Relaxed structures: Fm-3m SrO(100) on R-3m MgCN2(01-12)

6 cells of SrO(100) on 5 of MgCN2(01-12), with [01-3] along [4-3-11]; the film is strained by +3.7% and −0.4% in the plane and −0.6% along its normal. The learned potential PET-MAD placed the film on the substrate, for up to three pairs of terminations. DFT then relaxed up to 6 Å on each side of the interface, with the rest of the substrate held and the rest of the film rigid, and the same atoms of each slab alone.

The interface (35 C, 35 Mg, 70 N, 42 O and 42 Sr atoms), relaxed in r2SCAN+rVV10:
224
Lattice="-6.4857 5.0642 0 -3.2429 -10.1284 0 0 0 48" pbc="T T F"
N -4.866 -7.65 6.742
N -8.109 -2.586 6.742
N -4.866 -2.586 6.742
N -1.623 -2.585 6.742
N -4.866 2.479 6.742
C -4.864 -8.814 7.068
C -8.107 -3.75 7.068
C -4.864 -3.75 7.068
C -1.621 -3.75 7.068
C -4.864 1.314 7.068
Mg -6.487 -6.347 7.181
Mg -3.244 -6.347 7.181
Mg -6.487 -1.283 7.181
Mg -3.244 -1.283 7.181
Mg -6.487 3.781 7.181
N -8.108 -4.931 7.435
N -4.865 -4.931 7.435
N -1.622 -4.931 7.435
N -4.865 0.133 7.435
N -1.622 0.133 7.435
N -6.487 -6.572 9.314
N -3.244 -6.572 9.314
N -6.487 -1.508 9.314
N -3.244 -1.508 9.314
N -6.487 3.556 9.314
C -3.244 -7.718 9.727
Mg -8.108 -5.183 9.676
Mg -4.866 -5.183 9.676
C -6.487 -2.653 9.727
C -3.244 -2.653 9.727
Mg -8.108 -0.119 9.676
Mg -4.866 -0.119 9.676
Mg -1.623 -0.119 9.676
C -6.487 2.411 9.727
C -3.244 2.411 9.727
N -3.243 -8.866 10.139
N -6.486 -3.801 10.139
N -3.243 -3.801 10.139
N -6.486 1.263 10.139
N -3.243 1.263 10.139
N -8.107 -5.547 11.859
N -4.864 -5.547 11.859
N -8.107 -0.482 11.859
N -4.864 -0.482 11.859
N -1.621 -0.482 11.859
Mg -3.243 -9.217 12.312
C -4.864 -6.685 12.312
Mg -6.486 -4.153 12.312
Mg -3.243 -4.153 12.312
C -8.107 -1.621 12.312
C -4.864 -1.621 12.312
C -1.621 -1.621 12.312
Mg -6.486 0.911 12.312
Mg -3.243 0.911 12.312
C -4.864 3.443 12.312
N -4.864 -7.824 12.765
N -8.107 -2.76 12.765
N -4.864 -2.76 12.765
N -1.621 -2.76 12.765
N -4.864 2.304 12.765
N -3.243 -9.572 14.468
N -6.486 -4.508 14.468
N -3.243 -4.508 14.468
N -6.486 0.556 14.468
N -3.243 0.556 14.468
Mg -4.864 -8.179 14.921
C -6.486 -5.647 14.921
C -3.243 -5.647 14.921
Mg -8.107 -3.115 14.921
Mg -4.864 -3.115 14.921
Mg -1.621 -3.115 14.921
C -6.486 -0.583 14.921
C -3.243 -0.583 14.921
Mg -4.864 1.949 14.921
C -6.486 4.481 14.921
N -6.486 -6.786 15.374
N -3.243 -6.786 15.374
N -6.486 -1.721 15.374
N -3.243 -1.721 15.374
N -6.486 3.343 15.374
N -4.864 -8.534 17.078
N -8.107 -3.47 17.078
N -4.864 -3.47 17.078
N -1.621 -3.47 17.078
N -4.864 1.594 17.078
Mg -6.486 -7.141 17.531
Mg -3.243 -7.141 17.531
C -8.107 -4.609 17.531
C -4.864 -4.609 17.531
C -1.621 -4.609 17.531
Mg -6.486 -2.077 17.531
Mg -3.243 -2.077 17.531
C -4.864 0.455 17.531
C -1.621 0.456 17.531
Mg -6.486 2.988 17.531
N -8.107 -5.747 17.984
N -4.864 -5.747 17.984
N -8.107 -0.683 17.984
N -4.864 -0.683 17.984
N -1.621 -0.683 17.984
N -6.473 -7.51 19.705
N -3.21 -7.439 19.732
N -6.466 -2.383 19.748
N -6.502 2.665 19.715
N -3.288 -2.376 19.751
C -3.239 -8.596 20.12
Mg -8.134 -6.112 20.125
Mg -4.857 -6.102 20.133
C -6.476 -3.554 20.093
C -3.262 -3.537 20.132
Mg -4.889 -0.968 20.108
C -6.471 1.506 20.135
Mg -8.054 -0.971 20.207
Mg -1.621 -1.047 20.192
C -3.257 1.489 20.165
N -6.491 -4.723 20.436
N -3.264 -9.752 20.509
N -3.236 -4.697 20.507
N -6.442 0.363 20.537
N -3.278 0.355 20.627
N -8.085 -6.301 22.33
N -4.9 -6.366 22.416
N -1.597 -1.28 22.414
Mg -6.511 -4.883 22.532
N -8.09 -1.189 22.48
Mg -3.205 -9.992 22.611
Mg -3.268 -4.925 22.603
Mg -3.253 0.201 22.742
C -4.845 -7.532 22.813
C -8.104 -2.39 22.753
C -4.891 2.669 22.764
N -4.898 -3.638 22.922
C -1.685 -2.426 22.868
N -8.094 -3.571 23.046
C -4.835 -2.428 23.016
N -4.782 -1.2 23.1
N -4.799 -8.69 23.187
N -4.937 1.545 23.206
N -1.774 -3.561 23.297
Mg -6.543 0.126 23.551
O -6.64 -0.001 25.543
Sr -7.482 -2.572 25.824
Sr -4.264 -9.188 25.922
Sr -2.616 -4.08 25.906
Sr -4.194 -0.831 25.939
Sr -5.769 2.655 25.852
O -3.376 -6.608 25.97
Sr -5.779 -5.853 25.97
O -8.258 -5.06 25.954
O -1.774 -1.545 26.009
O -5.03 -3.317 26.073
O -3.389 1.746 26.06
O -4.188 -9.203 28.446
Sr -3.377 -6.683 28.438
O -5.828 -5.843 28.439
Sr -8.266 -4.999 28.435
O -2.536 -4.145 28.421
O -7.453 -2.451 28.395
Sr -1.758 -1.615 28.447
O -4.246 -0.779 28.437
Sr -6.644 0.058 28.42
O -5.845 2.556 28.397
Sr -5.027 -3.308 28.471
Sr -3.401 1.748 28.467
Sr -4.205 -9.218 30.995
O -3.394 -6.686 30.995
Sr -5.826 -5.842 30.995
O -8.258 -4.998 30.995
Sr -2.583 -4.154 30.995
O -5.015 -3.31 30.995
Sr -7.448 -2.466 30.995
O -1.773 -1.622 30.995
Sr -4.205 -0.778 30.995
O -6.637 0.066 30.995
O -3.394 1.754 30.995
Sr -5.826 2.598 30.995
O -4.205 -9.218 33.554
Sr -3.394 -6.686 33.554
O -5.826 -5.842 33.554
Sr -8.258 -4.998 33.554
O -2.583 -4.154 33.554
Sr -5.015 -3.31 33.554
O -7.448 -2.466 33.554
Sr -1.773 -1.622 33.554
O -4.205 -0.778 33.554
Sr -6.637 0.066 33.554
Sr -3.394 1.754 33.554
O -5.826 2.598 33.554
Sr -4.205 -9.218 36.113
O -3.394 -6.686 36.113
Sr -5.826 -5.842 36.113
O -8.258 -4.998 36.113
Sr -2.583 -4.154 36.113
O -5.015 -3.31 36.113
Sr -7.448 -2.466 36.113
O -1.773 -1.622 36.113
Sr -4.205 -0.778 36.113
O -6.637 0.066 36.113
O -3.394 1.754 36.113
Sr -5.826 2.598 36.113
O -4.208 -9.222 38.676
Sr -3.393 -6.683 38.673
O -5.829 -5.846 38.676
Sr -8.257 -4.995 38.673
O -2.587 -4.158 38.676
Sr -5.015 -3.307 38.673
O -7.451 -2.47 38.676
Sr -1.772 -1.619 38.673
O -4.208 -0.781 38.676
Sr -6.636 0.069 38.673
Sr -3.393 1.757 38.673
O -5.829 2.595 38.676
O -3.397 -6.695 41.135
O -8.261 -5.007 41.135
O -5.018 -3.319 41.135
O -1.775 -1.631 41.135
O -6.64 0.057 41.135
O -3.397 1.745 41.135
Sr -4.206 -9.22 41.196
Sr -5.828 -5.844 41.196
Sr -2.585 -4.156 41.196
Sr -7.449 -2.468 41.196
Sr -4.206 -0.78 41.196
Sr -5.828 2.597 41.196

The strained slab of Fm-3m SrO(100) alone (42 O and 42 Sr atoms), relaxed in r2SCAN+rVV10:
84
Lattice="-6.4857 5.0642 0 -3.2429 -10.1284 0 0 0 28.8" pbc="T T F"
Sr -4.2 -9.218 6.769
O -3.39 -6.69 6.823
Sr -5.822 -5.842 6.769
O -8.254 -5.002 6.823
Sr -2.579 -4.154 6.769
O -5.011 -3.314 6.823
Sr -7.443 -2.466 6.769
O -1.769 -1.625 6.823
Sr -4.2 -0.778 6.769
O -6.633 0.063 6.823
O -3.39 1.751 6.823
Sr -5.822 2.598 6.769
O -4.2 -9.219 9.265
Sr -3.389 -6.686 9.291
O -5.822 -5.842 9.265
Sr -8.254 -4.998 9.291
O -2.579 -4.154 9.265
Sr -5.011 -3.31 9.291
O -7.443 -2.466 9.265
Sr -1.768 -1.622 9.291
O -4.2 -0.778 9.265
Sr -6.632 0.066 9.291
Sr -3.389 1.754 9.291
O -5.822 2.598 9.265
Sr -4.199 -9.217 11.841
O -3.388 -6.685 11.841
Sr -5.82 -5.841 11.841
O -8.253 -4.997 11.841
Sr -2.578 -4.153 11.841
O -5.01 -3.309 11.841
Sr -7.442 -2.465 11.841
O -1.767 -1.621 11.841
Sr -4.199 -0.777 11.841
O -6.631 0.067 11.841
O -3.388 1.755 11.841
Sr -5.82 2.599 11.841
O -4.199 -9.217 14.4
Sr -3.388 -6.685 14.4
O -5.82 -5.841 14.4
Sr -8.253 -4.997 14.4
O -2.578 -4.153 14.4
Sr -5.01 -3.309 14.4
O -7.442 -2.465 14.4
Sr -1.767 -1.621 14.4
O -4.199 -0.777 14.4
Sr -6.631 0.067 14.4
Sr -3.388 1.755 14.4
O -5.82 2.599 14.4
Sr -4.199 -9.217 16.959
O -3.388 -6.685 16.959
Sr -5.82 -5.841 16.959
O -8.253 -4.997 16.959
Sr -2.578 -4.153 16.959
O -5.01 -3.309 16.959
Sr -7.442 -2.465 16.959
O -1.767 -1.621 16.959
Sr -4.199 -0.777 16.959
O -6.631 0.067 16.959
O -3.388 1.755 16.959
Sr -5.82 2.599 16.959
O -4.202 -9.221 19.522
Sr -3.388 -6.682 19.519
O -5.824 -5.845 19.522
Sr -8.252 -4.994 19.519
O -2.581 -4.157 19.522
Sr -5.009 -3.306 19.519
O -7.445 -2.469 19.522
Sr -1.766 -1.618 19.519
O -4.202 -0.781 19.522
Sr -6.63 0.07 19.519
Sr -3.388 1.758 19.519
O -5.824 2.595 19.522
Sr -4.201 -9.219 22.042
O -3.391 -6.694 21.982
Sr -5.822 -5.843 22.042
O -8.255 -5.006 21.982
Sr -2.579 -4.155 22.042
O -5.013 -3.318 21.982
Sr -7.444 -2.467 22.042
O -1.77 -1.63 21.982
Sr -4.201 -0.779 22.042
O -6.634 0.058 21.982
O -3.391 1.746 21.982
Sr -5.822 2.597 22.042
